Relaxed crystal structures

SmFe4P12 (Im-3), relaxed in r2SCAN:
{"group": "Im-3", "cell": {"a": 7.774}, "sites": [["Sm", "2a", 0, 0, 0], ["Fe", "8c", 0.25, 0.25, 0.25], ["P", "24g", 0, 0.1505, 0.3528]]}

HfFe4P12 (Im-3), relaxed in r2SCAN:
{"group": "Im-3", "cell": {"a": 7.713}, "sites": [["Hf", "2a", 0, 0, 0], ["Fe", "8c", 0.25, 0.25, 0.25], ["P", "24g", 0, 0.1483, 0.3476]]}

CeFe4As12 (Im-3), no spin, relaxed in r2SCAN:
{"group": "Im-3", "cell": {"a": 8.262}, "sites": [["Ce", "2a", 0, 0, 0], ["Fe", "8c", 0.25, 0.25, 0.25], ["As", "24g", 0, 0.1551, 0.3432]]}

PuFe4P12 (Im-3), relaxed in r2SCAN:
{"group": "Im-3", "cell": {"a": 7.749}, "sites": [["Pu", "2a", 0, 0, 0], ["Fe", "8c", 0.25, 0.25, 0.25], ["P", "24g", 0, 0.1506, 0.351]]}

ThFe4As12 (Im-3), relaxed in r2SCAN:
{"group": "Im-3", "cell": {"a": 8.277}, "sites": [["Th", "2a", 0, 0, 0], ["Fe", "8c", 0.25, 0.25, 0.25], ["As", "24g", 0, 0.1557, 0.3435]]}
